Relaxed structures from a DFT study of Ta at the coincidence interface of Mo(110) with Si-terminated 3C-SiC(111)

They can include metastable forms and reference structures, such as a clean host or a free molecule. Learned potentials proposed many of the starting structures, and made any amorphous part.

A slab (C40Mo69Si40Ta, net moment 2 μB), relaxed in r2SCAN with the first 32 atoms held:
150
Lattice="-2.7286 7.7175 0 -10.9142 0 0 0 0 34.14" pbc="T T F"
Si -5.492 0.038 13.994
Si -0.035 0.038 13.994
Si -10.912 3.148 14.042
Si -5.455 3.148 14.042
Si -8.202 4.701 14.045
Si -2.745 4.701 14.045
Si -10.917 6.227 13.978
Si -5.46 6.227 13.978
Si -8.182 1.572 14.055
Si -2.725 1.572 14.055
C -7.278 0.025 14.513
C -1.821 0.025 14.513
C -10.006 4.699 14.537
C -4.549 4.699 14.537
C -12.711 6.24 14.628
C -7.254 6.24 14.628
C -7.26 3.145 14.731
C -1.803 3.145 14.731
C -10.028 1.592 14.758
C -4.571 1.592 14.758
Mo -12.339 5.031 16.548
Mo -6.882 5.031 16.548
Mo -11.343 2.441 16.65
Mo -8.581 2.448 16.601
Mo -5.886 2.441 16.65
Mo -3.124 2.448 16.601
Mo -13.046 7.61 16.584
Mo -10.358 7.602 16.65
Mo -7.589 7.61 16.584
Mo -4.901 7.602 16.65
Mo -9.587 5.02 16.657
Mo -4.13 5.02 16.657
Si -5.511 0.049 6.502
Si -0.053 0.049 6.502
Si -8.242 1.587 6.504
Si -2.785 1.587 6.504
Si -10.969 3.136 6.501
Si -5.512 3.136 6.501
Si -8.239 4.677 6.5
Si -2.781 4.677 6.5
Si -10.966 6.224 6.501
Si -5.509 6.224 6.501
C -7.318 0.047 7.098
C -1.861 0.047 7.098
C -10.051 1.594 7.099
C -4.594 1.594 7.099
C -7.324 3.131 7.096
C -1.866 3.131 7.096
C -10.049 4.68 7.095
C -4.592 4.68 7.095
C -12.775 6.221 7.094
C -7.318 6.221 7.094
Si -7.311 0.047 8.998
Si -1.854 0.047 8.998
Si -10.044 1.594 9.001
Si -4.587 1.594 9.001
Si -7.317 3.132 8.998
Si -1.86 3.132 8.998
Si -10.041 4.679 8.997
Si -4.584 4.679 8.997
Si -12.766 6.221 8.996
Si -7.309 6.221 8.996
C -9.122 0.054 9.605
C -3.665 0.054 9.605
C -6.401 1.591 9.619
C -0.944 1.591 9.619
C -9.128 3.138 9.62
C -3.671 3.137 9.62
C -11.852 4.671 9.606
C -6.395 4.671 9.606
C -9.117 6.221 9.611
C -3.66 6.221 9.611
Si -9.112 0.05 11.497
Si -3.654 0.05 11.497
Si -6.395 1.593 11.516
Si -0.937 1.593 11.516
Si -9.121 3.14 11.52
Si -3.664 3.14 11.52
Si -11.844 4.675 11.5
Si -6.387 4.675 11.5
Si -9.115 6.217 11.507
Si -3.658 6.217 11.507
C -10.913 0.053 12.111
C -5.456 0.053 12.111
C -8.213 1.605 12.143
C -2.756 1.604 12.143
C -10.937 3.124 12.139
C -5.479 3.124 12.139
C -8.185 4.675 12.132
C -2.728 4.674 12.132
C -10.934 6.219 12.082
C -5.477 6.219 12.082
Mo -9.497 1.16 18.832
Mo -6.761 1.178 18.796
Mo -4.043 1.159 18.835
Mo -1.303 1.177 18.793
Mo -10.442 3.726 18.786
Mo -7.706 3.744 18.823
Mo -4.986 3.727 18.781
Mo -2.249 3.745 18.821
Mo -11.346 6.299 18.824
Mo -8.592 6.312 18.837
Mo -5.893 6.299 18.825
Mo -3.131 6.314 18.839
Mo -5.873 2.446 21.043
Mo -11.334 2.451 21.038
Mo -8.606 2.451 21.033
Mo -3.15 2.451 21.015
Mo -12.23 5.017 21.046
Mo -6.782 5.02 21.032
Mo -13.151 7.594 21.026
Mo -7.701 7.598 21.04
Mo -9.511 5.035 21.053
Mo -4.055 5.026 21.051
Mo -10.423 7.584 21.059
Mo -4.969 7.593 21.059
Mo -1.333 1.169 23.247
Mo -9.509 1.164 23.28
Mo -6.779 1.158 23.267
Mo -4.062 1.158 23.279
Mo -10.421 3.747 23.272
Mo -7.687 3.736 23.268
Mo -4.961 3.736 23.26
Mo -2.231 3.745 23.273
Mo -11.333 6.316 23.282
Mo -8.605 6.302 23.293
Mo -5.881 6.312 23.254
Mo -3.143 6.308 23.254
Mo -5.895 2.446 25.506
Mo -11.325 2.457 25.497
Mo -8.598 2.455 25.475
Mo -3.146 2.454 25.515
Mo -12.251 5.031 25.539
Mo -9.507 4.981 25.506
Mo -6.788 5.034 25.503
Mo -4.067 5.028 25.482
Mo -13.174 7.595 25.502
Mo -7.678 7.59 25.55
Mo -4.958 7.596 25.483
Ta -10.429 7.57 25.582
Mo -1.3 1.135 27.645
Mo -9.599 1.245 27.626
Mo -3.987 1.2 27.58
Mo -6.823 1.372 27.648
Mo -10.404 3.616 27.57
Mo -7.603 3.7 27.629
Mo -2.288 3.727 27.577
Mo -4.987 3.794 27.632
Mo -5.756 6.297 27.646
Mo -3.254 6.347 27.641

A slab (C40Mo70Si40Ta, net moment 0.8 μB), relaxed in r2SCAN with the first 32 atoms held:
151
Lattice="-2.7286 7.7175 0 -10.9142 0 0 0 0 34.14" pbc="T T F"
Si -5.492 0.038 13.994
Si -0.035 0.038 13.994
Si -10.912 3.148 14.042
Si -5.455 3.148 14.042
Si -8.202 4.701 14.045
Si -2.745 4.701 14.045
Si -10.917 6.227 13.978
Si -5.46 6.227 13.978
Si -8.182 1.572 14.055
Si -2.725 1.572 14.055
C -7.278 0.025 14.513
C -1.821 0.025 14.513
C -10.006 4.699 14.537
C -4.549 4.699 14.537
C -12.711 6.24 14.628
C -7.254 6.24 14.628
C -7.26 3.145 14.731
C -1.803 3.145 14.731
C -10.028 1.592 14.758
C -4.571 1.592 14.758
Mo -12.339 5.031 16.548
Mo -6.882 5.031 16.548
Mo -11.343 2.441 16.65
Mo -8.581 2.448 16.601
Mo -5.886 2.441 16.65
Mo -3.124 2.448 16.601
Mo -13.046 7.61 16.584
Mo -10.358 7.602 16.65
Mo -7.589 7.61 16.584
Mo -4.901 7.602 16.65
Mo -9.587 5.02 16.657
Mo -4.13 5.02 16.657
Ta -3.824 3.274 4.768
Si -5.501 0.062 6.528
Si -0.061 0.06 6.472
Si -8.253 1.58 6.49
Si -2.808 1.642 6.453
Si -10.982 3.136 6.533
Si -5.562 3.104 6.51
Si -8.252 4.681 6.484
Si -2.736 4.676 6.498
Si -10.963 6.229 6.485
Si -5.506 6.209 6.496
C -1.881 0.064 7.039
C -7.318 0.048 7.09
C -10.055 1.591 7.092
C -7.352 3.131 7.086
C -10.054 4.687 7.092
C -4.588 4.664 7.092
C -12.776 6.237 7.071
C -7.315 6.217 7.078
C -4.614 1.583 7.161
C -1.839 3.137 7.168
Si -7.31 0.048 8.996
Si -1.862 0.053 8.972
Si -10.048 1.592 8.998
Si -4.589 1.593 9.026
Si -7.325 3.131 8.999
Si -1.855 3.132 9.028
Si -10.045 4.682 8.997
Si -4.577 4.664 8.993
Si -12.767 6.223 8.986
Si -7.305 6.22 8.992
C -9.123 0.052 9.598
C -3.663 0.05 9.605
C -6.408 1.592 9.625
C -0.944 1.582 9.621
C -9.133 3.138 9.615
C -3.67 3.135 9.638
C -11.853 4.679 9.613
C -6.393 4.668 9.597
C -9.115 6.222 9.605
C -3.666 6.222 9.589
Si -9.112 0.049 11.496
Si -3.652 0.047 11.498
Si -6.399 1.594 11.52
Si -0.938 1.588 11.517
Si -9.123 3.14 11.519
Si -3.665 3.141 11.529
Si -11.843 4.679 11.504
Si -6.386 4.673 11.498
Si -9.113 6.218 11.505
Si -3.659 6.218 11.498
C -10.913 0.049 12.109
C -5.456 0.053 12.109
C -8.217 1.604 12.143
C -2.756 1.603 12.144
C -10.938 3.123 12.136
C -5.482 3.124 12.141
C -8.185 4.674 12.127
C -2.728 4.677 12.13
C -10.931 6.222 12.081
C -5.476 6.217 12.079
Mo -9.497 1.16 18.832
Mo -6.761 1.178 18.795
Mo -4.041 1.159 18.834
Mo -1.302 1.176 18.792
Mo -10.442 3.724 18.786
Mo -7.707 3.745 18.82
Mo -4.987 3.726 18.782
Mo -2.249 3.745 18.822
Mo -11.346 6.298 18.824
Mo -8.592 6.313 18.836
Mo -5.893 6.299 18.826
Mo -3.132 6.312 18.839
Mo -8.604 2.45 21.035
Mo -3.147 2.45 21.014
Mo -11.334 2.45 21.037
Mo -5.872 2.45 21.037
Mo -12.23 5.015 21.045
Mo -6.783 5.021 21.029
Mo -13.149 7.593 21.025
Mo -7.703 7.6 21.042
Mo -9.512 5.035 21.052
Mo -4.053 5.027 21.051
Mo -10.423 7.584 21.06
Mo -4.968 7.592 21.059
Mo -1.328 1.166 23.25
Mo -6.786 1.148 23.275
Mo -9.514 1.164 23.274
Mo -4.065 1.154 23.276
Mo -7.694 3.735 23.273
Mo -4.963 3.732 23.254
Mo -2.229 3.745 23.274
Mo -10.42 3.75 23.279
Mo -11.332 6.318 23.285
Mo -8.604 6.298 23.287
Mo -5.883 6.311 23.254
Mo -3.139 6.305 23.256
Mo -8.603 2.448 25.47
Mo -5.891 2.443 25.494
Mo -3.146 2.449 25.511
Mo -11.316 2.455 25.494
Mo -12.246 5.033 25.541
Mo -9.523 5.027 25.523
Mo -6.797 5.027 25.504
Mo -4.064 5.025 25.478
Mo -13.139 7.588 25.503
Mo -10.413 7.589 25.523
Mo -7.691 7.582 25.54
Mo -4.957 7.589 25.479
Mo -1.293 1.119 27.63
Mo -9.601 1.225 27.611
Mo -4 1.182 27.568
Mo -6.818 1.295 27.57
Mo -10.391 3.601 27.567
Mo -7.604 3.672 27.612
Mo -2.293 3.715 27.568
Mo -5.001 3.777 27.629
Mo -5.764 6.287 27.633
Mo -3.258 6.329 27.634

A slab (C40Mo69Si40Ta, net moment 2 μB), relaxed in r2SCAN with the first 32 atoms held:
150
Lattice="-2.7286 7.7175 0 -10.9142 0 0 0 0 34.14" pbc="T T F"
Si -5.492 0.038 13.994
Si -0.035 0.038 13.994
Si -10.912 3.148 14.042
Si -5.455 3.148 14.042
Si -8.202 4.701 14.045
Si -2.745 4.701 14.045
Si -10.917 6.227 13.978
Si -5.46 6.227 13.978
Si -8.182 1.572 14.055
Si -2.725 1.572 14.055
C -7.278 0.025 14.513
C -1.821 0.025 14.513
C -10.006 4.699 14.537
C -4.549 4.699 14.537
C -12.711 6.24 14.628
C -7.254 6.24 14.628
C -7.26 3.145 14.731
C -1.803 3.145 14.731
C -10.028 1.592 14.758
C -4.571 1.592 14.758
Mo -12.339 5.031 16.548
Mo -6.882 5.031 16.548
Mo -11.343 2.441 16.65
Mo -8.581 2.448 16.601
Mo -5.886 2.441 16.65
Mo -3.124 2.448 16.601
Mo -13.046 7.61 16.584
Mo -10.358 7.602 16.65
Mo -7.589 7.61 16.584
Mo -4.901 7.602 16.65
Mo -9.587 5.02 16.657
Mo -4.13 5.02 16.657
Si -5.511 0.048 6.502
Si -0.054 0.049 6.502
Si -8.242 1.587 6.505
Si -2.785 1.587 6.505
Si -10.969 3.136 6.501
Si -5.512 3.136 6.501
Si -8.239 4.677 6.5
Si -2.781 4.677 6.5
Si -10.966 6.224 6.502
Si -5.509 6.224 6.502
C -7.318 0.047 7.099
C -1.861 0.047 7.099
C -10.051 1.594 7.099
C -4.594 1.594 7.099
C -7.324 3.131 7.096
C -1.867 3.131 7.096
C -10.049 4.68 7.095
C -4.592 4.68 7.095
C -12.776 6.221 7.094
C -7.318 6.221 7.094
Si -7.311 0.047 8.999
Si -1.854 0.047 8.999
Si -10.044 1.594 9.001
Si -4.587 1.594 9.001
Si -7.317 3.132 8.998
Si -1.86 3.132 8.998
Si -10.041 4.679 8.997
Si -4.584 4.679 8.997
Si -12.766 6.221 8.996
Si -7.309 6.221 8.996
C -9.122 0.054 9.605
C -3.665 0.054 9.605
C -6.401 1.59 9.619
C -0.944 1.59 9.62
C -9.128 3.137 9.62
C -3.671 3.137 9.62
C -11.852 4.671 9.606
C -6.395 4.671 9.606
C -9.117 6.221 9.611
C -3.66 6.221 9.612
Si -3.655 0.05 11.498
Si -9.112 0.05 11.498
Si -6.394 1.593 11.516
Si -0.937 1.593 11.516
Si -9.121 3.14 11.52
Si -3.664 3.14 11.52
Si -11.844 4.675 11.501
Si -6.387 4.675 11.5
Si -9.115 6.217 11.507
Si -3.658 6.217 11.507
C -10.913 0.053 12.111
C -5.456 0.053 12.111
C -8.213 1.605 12.144
C -2.756 1.604 12.143
C -10.937 3.124 12.139
C -5.48 3.124 12.139
C -8.185 4.675 12.132
C -2.728 4.674 12.132
C -10.934 6.219 12.082
C -5.477 6.219 12.082
Mo -9.496 1.161 18.83
Mo -6.761 1.178 18.794
Mo -4.041 1.16 18.834
Mo -1.303 1.176 18.791
Mo -10.442 3.724 18.785
Mo -7.707 3.746 18.819
Mo -4.986 3.727 18.783
Mo -2.249 3.746 18.82
Mo -11.346 6.299 18.823
Mo -8.593 6.312 18.837
Mo -5.893 6.299 18.826
Mo -3.131 6.313 18.839
Mo -8.605 2.45 21.033
Mo -3.147 2.449 21.016
Mo -11.334 2.452 21.035
Mo -5.872 2.453 21.038
Mo -12.23 5.015 21.045
Mo -6.783 5.022 21.03
Mo -13.153 7.592 21.025
Mo -7.703 7.6 21.041
Mo -9.511 5.037 21.052
Mo -4.054 5.027 21.052
Mo -10.423 7.586 21.059
Mo -4.968 7.593 21.061
Mo -6.787 1.149 23.272
Mo -9.514 1.167 23.275
Mo -4.069 1.16 23.273
Mo -1.331 1.163 23.256
Mo -10.42 3.748 23.277
Mo -7.692 3.737 23.275
Mo -4.962 3.733 23.253
Mo -2.23 3.746 23.276
Mo -11.331 6.319 23.282
Mo -8.605 6.299 23.285
Mo -5.884 6.313 23.251
Mo -3.137 6.306 23.255
Mo -8.61 2.441 25.465
Mo -5.894 2.447 25.493
Mo -11.313 2.455 25.491
Mo -3.147 2.46 25.508
Mo -12.234 5.03 25.532
Mo -9.53 5.025 25.524
Mo -6.801 5.022 25.493
Mo -4.071 5.04 25.497
Mo -13.139 7.582 25.501
Mo -10.413 7.588 25.518
Mo -7.691 7.583 25.544
Mo -4.96 7.599 25.472
Mo -1.302 1.103 27.617
Mo -9.588 1.225 27.61
Mo -4.012 1.224 27.575
Mo -6.834 1.291 27.574
Mo -10.393 3.598 27.568
Mo -7.592 3.662 27.631
Mo -2.272 3.723 27.571
Mo -5.003 3.774 27.634
Mo -3.195 6.308 27.618
Ta -5.847 6.304 27.698

A slab (C40Mo69Si40Ta, net moment 2 μB), relaxed in r2SCAN with the first 32 atoms held:
150
Lattice="-2.7286 7.7175 0 -10.9142 0 0 0 0 34.14" pbc="T T F"
Si -5.492 0.038 13.994
Si -0.035 0.038 13.994
Si -10.912 3.148 14.042
Si -5.455 3.148 14.042
Si -8.202 4.701 14.045
Si -2.745 4.701 14.045
Si -10.917 6.227 13.978
Si -5.46 6.227 13.978
Si -8.182 1.572 14.055
Si -2.725 1.572 14.055
C -7.278 0.025 14.513
C -1.821 0.025 14.513
C -10.006 4.699 14.537
C -4.549 4.699 14.537
C -12.711 6.24 14.628
C -7.254 6.24 14.628
C -7.26 3.145 14.731
C -1.803 3.145 14.731
C -10.028 1.592 14.758
C -4.571 1.592 14.758
Mo -12.339 5.031 16.548
Mo -6.882 5.031 16.548
Mo -11.343 2.441 16.65
Mo -8.581 2.448 16.601
Mo -5.886 2.441 16.65
Mo -3.124 2.448 16.601
Mo -13.046 7.61 16.584
Mo -10.358 7.602 16.65
Mo -7.589 7.61 16.584
Mo -4.901 7.602 16.65
Mo -9.587 5.02 16.657
Mo -4.13 5.02 16.657
Si -5.511 0.049 6.502
Si -0.054 0.049 6.502
Si -8.242 1.587 6.505
Si -2.785 1.587 6.505
Si -10.969 3.136 6.501
Si -5.512 3.136 6.501
Si -8.239 4.677 6.5
Si -2.781 4.677 6.5
Si -10.966 6.224 6.502
Si -5.509 6.224 6.502
C -7.318 0.047 7.098
C -1.861 0.047 7.098
C -10.051 1.594 7.099
C -4.594 1.594 7.099
C -7.324 3.131 7.096
C -1.867 3.131 7.096
C -10.049 4.68 7.095
C -4.592 4.68 7.095
C -12.776 6.221 7.094
C -7.318 6.221 7.094
Si -7.311 0.047 8.998
Si -1.854 0.047 8.998
Si -10.044 1.594 9.001
Si -4.587 1.594 9.001
Si -7.317 3.132 8.998
Si -1.86 3.132 8.998
Si -10.041 4.679 8.997
Si -4.584 4.679 8.997
Si -12.766 6.221 8.996
Si -7.309 6.221 8.996
C -9.122 0.054 9.605
C -3.665 0.054 9.605
C -6.401 1.59 9.619
C -0.944 1.59 9.619
C -9.128 3.137 9.62
C -3.671 3.137 9.62
C -11.852 4.671 9.606
C -6.395 4.671 9.606
C -9.117 6.221 9.611
C -3.66 6.221 9.611
Si -3.655 0.05 11.498
Si -9.112 0.05 11.498
Si -6.395 1.593 11.516
Si -0.937 1.593 11.516
Si -9.121 3.14 11.52
Si -3.664 3.14 11.52
Si -11.844 4.675 11.501
Si -6.387 4.675 11.5
Si -9.115 6.217 11.507
Si -3.658 6.217 11.507
C -10.913 0.053 12.111
C -5.456 0.053 12.111
C -8.213 1.605 12.144
C -2.756 1.604 12.143
C -10.937 3.124 12.139
C -5.48 3.124 12.139
C -8.185 4.675 12.132
C -2.728 4.675 12.132
C -10.934 6.219 12.082
C -5.477 6.219 12.082
Mo -9.496 1.161 18.833
Mo -6.76 1.18 18.794
Mo -4.039 1.162 18.834
Mo -1.301 1.179 18.792
Mo -10.44 3.726 18.785
Mo -7.705 3.748 18.821
Mo -4.985 3.727 18.782
Mo -2.247 3.747 18.821
Mo -11.345 6.3 18.823
Mo -8.59 6.314 18.837
Mo -5.891 6.302 18.825
Mo -3.131 6.313 18.838
Mo -11.332 2.455 21.037
Mo -8.601 2.453 21.035
Mo -5.868 2.454 21.039
Mo -3.146 2.452 21.016
Mo -12.227 5.018 21.044
Mo -6.778 5.022 21.032
Mo -4.048 5.032 21.05
Mo -13.145 7.599 21.025
Mo -7.699 7.602 21.041
Mo -9.511 5.038 21.054
Mo -10.419 7.588 21.061
Mo -4.964 7.594 21.058
Mo -1.323 1.171 23.25
Mo -9.514 1.172 23.271
Mo -6.783 1.151 23.267
Mo -4.057 1.157 23.274
Mo -7.691 3.74 23.273
Mo -4.963 3.732 23.261
Mo -2.225 3.75 23.275
Mo -10.412 3.755 23.284
Mo -11.33 6.325 23.285
Mo -8.594 6.301 23.282
Mo -5.877 6.313 23.254
Mo -3.136 6.308 23.259
Mo -11.31 2.465 25.493
Mo -8.582 2.453 25.489
Mo -5.879 2.456 25.483
Mo -3.134 2.459 25.509
Mo -12.242 5.041 25.542
Mo -9.517 5.034 25.521
Mo -6.794 5.032 25.509
Mo -4.06 5.037 25.478
Mo -13.136 7.597 25.501
Mo -10.409 7.587 25.489
Mo -7.687 7.588 25.54
Mo -4.952 7.594 25.476
Mo -1.296 1.132 27.622
Mo -9.596 1.238 27.606
Ta -6.766 1.226 27.638
Mo -3.973 1.197 27.576
Mo -10.384 3.617 27.572
Mo -7.629 3.711 27.614
Mo -2.283 3.735 27.569
Mo -5.022 3.771 27.632
Mo -5.761 6.294 27.64
Mo -3.253 6.33 27.629

A slab (C40Mo69Si40Ta, net moment 9.8 μB), relaxed in r2SCAN with the first 32 atoms held:
150
Lattice="-2.7286 7.7175 0 -10.9142 0 0 0 0 34.14" pbc="T T F"
Si -5.492 0.038 13.994
Si -0.035 0.038 13.994
Si -10.912 3.148 14.042
Si -5.455 3.148 14.042
Si -8.202 4.701 14.045
Si -2.745 4.701 14.045
Si -10.917 6.227 13.978
Si -5.46 6.227 13.978
Si -8.182 1.572 14.055
Si -2.725 1.572 14.055
C -7.278 0.025 14.513
C -1.821 0.025 14.513
C -10.006 4.699 14.537
C -4.549 4.699 14.537
C -12.711 6.24 14.628
C -7.254 6.24 14.628
C -7.26 3.145 14.731
C -1.803 3.145 14.731
C -10.028 1.592 14.758
C -4.571 1.592 14.758
Mo -12.339 5.031 16.548
Mo -6.882 5.031 16.548
Mo -11.343 2.441 16.65
Mo -8.581 2.448 16.601
Mo -5.886 2.441 16.65
Mo -3.124 2.448 16.601
Mo -13.046 7.61 16.584
Mo -10.358 7.602 16.65
Mo -7.589 7.61 16.584
Mo -4.901 7.602 16.65
Mo -9.587 5.02 16.657
Mo -4.13 5.02 16.657
Si -5.509 0.048 6.498
Si -0.052 0.048 6.498
Si -8.241 1.59 6.499
Si -2.784 1.59 6.499
Si -10.969 3.135 6.499
Si -5.512 3.135 6.498
Si -8.238 4.678 6.498
Si -2.781 4.678 6.498
Si -10.966 6.221 6.497
Si -5.508 6.221 6.497
C -7.32 0.047 7.096
C -1.863 0.047 7.096
C -10.052 1.593 7.099
C -4.595 1.593 7.099
C -7.324 3.133 7.098
C -1.866 3.133 7.098
C -10.049 4.678 7.096
C -4.592 4.678 7.096
C -12.776 6.222 7.095
C -7.319 6.222 7.095
Si -7.312 0.047 8.998
Si -1.855 0.047 8.998
Si -10.045 1.594 9.001
Si -4.588 1.594 9.001
Si -7.317 3.133 8.999
Si -1.86 3.133 8.999
Si -10.041 4.678 8.998
Si -4.584 4.678 8.998
Si -12.767 6.221 8.997
Si -7.31 6.221 8.997
C -9.122 0.054 9.605
C -3.665 0.054 9.605
C -6.401 1.59 9.618
C -0.944 1.59 9.618
C -9.128 3.137 9.62
C -3.671 3.137 9.62
C -11.853 4.672 9.606
C -6.395 4.672 9.606
C -9.118 6.221 9.61
C -3.661 6.221 9.61
Si -9.111 0.05 11.498
Si -3.654 0.05 11.498
Si -6.395 1.593 11.516
Si -0.938 1.593 11.516
Si -9.121 3.14 11.52
Si -3.664 3.14 11.52
Si -11.844 4.675 11.501
Si -6.387 4.675 11.501
Si -9.115 6.217 11.507
Si -3.658 6.217 11.507
C -10.913 0.052 12.11
C -5.456 0.053 12.11
C -8.213 1.605 12.143
C -2.756 1.604 12.143
C -10.937 3.124 12.138
C -5.48 3.124 12.138
C -8.185 4.675 12.131
C -2.728 4.674 12.131
C -10.933 6.219 12.081
C -5.477 6.219 12.081
Mo -9.497 1.159 18.833
Mo -6.761 1.179 18.795
Mo -4.041 1.16 18.833
Mo -1.302 1.177 18.793
Mo -10.441 3.726 18.785
Mo -7.707 3.745 18.819
Mo -4.986 3.728 18.783
Mo -2.248 3.745 18.822
Mo -11.346 6.299 18.823
Mo -8.591 6.314 18.837
Mo -5.892 6.299 18.828
Mo -3.131 6.312 18.838
Mo -11.333 2.45 21.04
Mo -8.604 2.451 21.037
Mo -5.873 2.453 21.037
Mo -3.149 2.451 21.013
Mo -12.228 5.014 21.045
Mo -6.782 5.024 21.032
Mo -13.148 7.592 21.026
Mo -7.704 7.602 21.041
Mo -9.511 5.035 21.054
Mo -4.051 5.028 21.051
Mo -10.423 7.584 21.06
Mo -4.967 7.593 21.056
Mo -1.323 1.175 23.238
Mo -5.888 6.301 23.242
Mo -6.789 1.15 23.276
Mo -9.51 1.165 23.278
Mo -4.07 1.16 23.275
Mo -7.695 3.733 23.277
Mo -4.966 3.729 23.255
Mo -2.225 3.748 23.273
Mo -10.418 3.753 23.281
Mo -11.329 6.318 23.286
Mo -8.606 6.299 23.292
Mo -3.134 6.301 23.254
Mo -5.896 2.442 25.501
Mo -11.314 2.459 25.503
Mo -8.601 2.451 25.475
Mo -3.151 2.472 25.519
Mo -9.525 5.025 25.525
Mo -6.794 5.024 25.516
Mo -4.059 5.005 25.486
Mo -13.125 7.589 25.515
Mo -10.414 7.591 25.532
Mo -7.712 7.578 25.547
Ta -4.956 7.589 25.48
Mo -12.238 5.035 25.55
Mo -9.607 1.22 27.629
Mo -3.998 1.189 27.573
Mo -6.827 1.297 27.579
Mo -10.389 3.607 27.573
Mo -7.608 3.668 27.621
Mo -2.28 3.725 27.589
Mo -3.252 6.324 27.648
Mo -1.281 1.135 27.662
Mo -4.998 3.782 27.652
Mo -5.763 6.252 27.675

A slab (C40Mo69Si40Ta, net moment 9.8 μB), relaxed in r2SCAN with the first 32 atoms held:
150
Lattice="-2.7286 7.7175 0 -10.9142 0 0 0 0 34.14" pbc="T T F"
Si -5.492 0.038 13.994
Si -0.035 0.038 13.994
Si -10.912 3.148 14.042
Si -5.455 3.148 14.042
Si -8.202 4.701 14.045
Si -2.745 4.701 14.045
Si -10.917 6.227 13.978
Si -5.46 6.227 13.978
Si -8.182 1.572 14.055
Si -2.725 1.572 14.055
C -7.278 0.025 14.513
C -1.821 0.025 14.513
C -10.006 4.699 14.537
C -4.549 4.699 14.537
C -12.711 6.24 14.628
C -7.254 6.24 14.628
C -7.26 3.145 14.731
C -1.803 3.145 14.731
C -10.028 1.592 14.758
C -4.571 1.592 14.758
Mo -12.339 5.031 16.548
Mo -6.882 5.031 16.548
Mo -11.343 2.441 16.65
Mo -8.581 2.448 16.601
Mo -5.886 2.441 16.65
Mo -3.124 2.448 16.601
Mo -13.046 7.61 16.584
Mo -10.358 7.602 16.65
Mo -7.589 7.61 16.584
Mo -4.901 7.602 16.65
Mo -9.587 5.02 16.657
Mo -4.13 5.02 16.657
Si -5.509 0.048 6.498
Si -0.052 0.048 6.498
Si -8.241 1.59 6.499
Si -2.784 1.59 6.499
Si -10.969 3.135 6.498
Si -5.512 3.135 6.498
Si -8.238 4.677 6.498
Si -2.781 4.677 6.498
Si -10.966 6.221 6.497
Si -5.508 6.221 6.497
C -7.32 0.047 7.096
C -1.863 0.047 7.096
C -10.052 1.593 7.099
C -4.595 1.593 7.099
C -7.323 3.133 7.098
C -1.866 3.133 7.098
C -10.049 4.678 7.096
C -4.592 4.678 7.096
C -12.776 6.221 7.095
C -7.319 6.221 7.095
Si -7.312 0.047 8.998
Si -1.855 0.047 8.998
Si -10.045 1.594 9.001
Si -4.588 1.594 9.001
Si -7.317 3.133 8.999
Si -1.86 3.133 8.999
Si -10.041 4.678 8.998
Si -4.584 4.678 8.998
Si -12.767 6.221 8.997
Si -7.31 6.221 8.997
C -9.122 0.053 9.605
C -3.665 0.053 9.605
C -6.401 1.59 9.618
C -0.944 1.59 9.618
C -9.128 3.137 9.62
C -3.671 3.137 9.62
C -11.852 4.672 9.606
C -6.395 4.672 9.606
C -9.118 6.221 9.61
C -3.661 6.221 9.61
Si -9.112 0.05 11.498
Si -3.654 0.05 11.498
Si -6.395 1.593 11.516
Si -0.938 1.593 11.516
Si -9.121 3.14 11.52
Si -3.664 3.139 11.52
Si -11.844 4.675 11.501
Si -6.387 4.675 11.501
Si -9.115 6.217 11.507
Si -3.658 6.217 11.507
C -10.913 0.052 12.11
C -5.456 0.052 12.11
C -8.213 1.604 12.143
C -2.756 1.604 12.143
C -10.937 3.124 12.138
C -5.48 3.124 12.138
C -8.185 4.675 12.131
C -2.728 4.674 12.131
C -10.934 6.219 12.081
C -5.477 6.219 12.081
Mo -9.496 1.161 18.833
Mo -6.761 1.179 18.795
Mo -4.04 1.16 18.834
Mo -1.301 1.178 18.792
Mo -10.441 3.726 18.786
Mo -7.706 3.747 18.822
Mo -4.987 3.726 18.783
Mo -2.248 3.746 18.822
Mo -11.346 6.3 18.824
Mo -8.591 6.312 18.837
Mo -5.891 6.301 18.825
Mo -3.132 6.312 18.837
Mo -11.334 2.453 21.038
Mo -8.603 2.451 21.033
Mo -5.869 2.45 21.038
Mo -3.146 2.451 21.015
Mo -12.23 5.018 21.045
Mo -6.782 5.021 21.032
Mo -13.148 7.596 21.028
Mo -7.699 7.599 21.041
Mo -9.514 5.036 21.052
Mo -4.053 5.03 21.052
Mo -10.419 7.585 21.06
Mo -4.966 7.592 21.06
Mo -6.78 1.146 23.274
Mo -9.517 1.155 23.261
Mo -4.059 1.156 23.276
Mo -1.33 1.167 23.253
Mo -7.687 3.748 23.26
Mo -4.957 3.734 23.258
Mo -2.231 3.748 23.275
Mo -10.422 3.757 23.278
Mo -11.331 6.317 23.287
Mo -8.6 6.303 23.289
Mo -5.879 6.314 23.257
Mo -3.139 6.306 23.259
Mo -5.87 2.447 25.498
Mo -11.332 2.457 25.498
Ta -8.6 2.451 25.479
Mo -3.143 2.451 25.519
Mo -12.251 5.033 25.546
Mo -6.792 5.033 25.513
Mo -4.061 5.029 25.485
Mo -9.527 5.051 25.532
Mo -13.14 7.588 25.512
Mo -10.405 7.571 25.533
Mo -7.681 7.588 25.546
Mo -4.956 7.591 25.486
Mo -1.289 1.125 27.639
Mo -9.627 1.212 27.649
Mo -3.993 1.181 27.583
Mo -6.809 1.299 27.577
Mo -10.396 3.603 27.574
Mo -2.295 3.723 27.584
Mo -5.001 3.777 27.638
Mo -5.763 6.294 27.641
Mo -3.254 6.328 27.641
Mo -7.574 3.69 27.65
